Relaxed crystal structures

CsGdAlCl7 (R-3), relaxed in r2SCAN:
{"group": "R-3", "cell": {"a": 7.15, "c": 49.008}, "sites": [["Gd", "6c", 0, 0, 0.3332], ["Cs", "6c", 0, 0, 0.0995], ["Al", "6c", 0, 0, 0.2123], ["Cl", "6c", 0, 0, 0.169], ["Cl", "18f", 0.3702, -0.0004, 0.0298], ["Cl", "18f", 0.5075, 0.0093, 0.1052]]}

RbGdCl4 (P-1), relaxed in r2SCAN:
{"group": "P-1", "cell": {"a": 6.598, "b": 8.006, "c": 6.853, "alpha": 90.22, "beta": 100.55, "gamma": 93.07}, "sites": [["Gd", "2i", 0.3008, 0.0542, 0.2031], ["Rb", "2i", 0.2682, 0.4594, 0.7202], ["Cl", "2i", 0.1724, 0.3598, 0.2378], ["Cl", "2i", 0.0789, 0.0844, 0.8011], ["Cl", "2i", 0.6072, 0.187, 0.5086], ["Cl", "2i", 0.5791, 0.21, -0.0006]]}

CsGdCl4 (P-1), relaxed in r2SCAN:
{"group": "P-1", "cell": {"a": 6.636, "b": 8.421, "c": 6.928, "alpha": 90.08, "beta": 101.82, "gamma": 95.43}, "sites": [["Gd", "2i", 0.3075, 0.0522, 0.2007], ["Cs", "2i", 0.2579, 0.4555, 0.7234], ["Cl", "2i", 0.1946, 0.347, 0.224], ["Cl", "2i", 0.0793, 0.0709, 0.8], ["Cl", "2i", 0.6168, 0.1791, 0.5108], ["Cl", "2i", 0.5866, 0.1998, -0.003]]}

BaCl2 (Fm-3m), no spin, relaxed in r2SCAN:
{"group": "Fm-3m", "cell": {"a": 7.341}, "sites": [["Ba", "4a", 0, 0, 0], ["Cl", "8c", 0.25, 0.25, 0.25]]}

NaPbGdCl6 (P-1), relaxed in r2SCAN:
{"group": "P-1", "cell": {"a": 6.768, "b": 10.898, "c": 6.983, "alpha": 77.25, "beta": 102.7, "gamma": 90.36}, "sites": [["Gd", "2i", 0.2946, 0.0316, 0.1911], ["Pb", "2i", 0.2612, 0.3581, 0.536], ["Na", "2i", 0.7608, 0.3808, 0.0468], ["Cl", "2i", 0.0702, 0.2119, 0.2508], ["Cl", "2i", 0.0495, 0.1016, 0.8032], ["Cl", "2i", 0.5836, 0.1403, 0.4543], ["Cl", "2i", 0.5472, 0.1597, 0.9502], ["Cl", "2i", 0.9849, 0.4539, 0.7496], ["Cl", "2i", 0.4892, 0.5367, 0.7344]]}
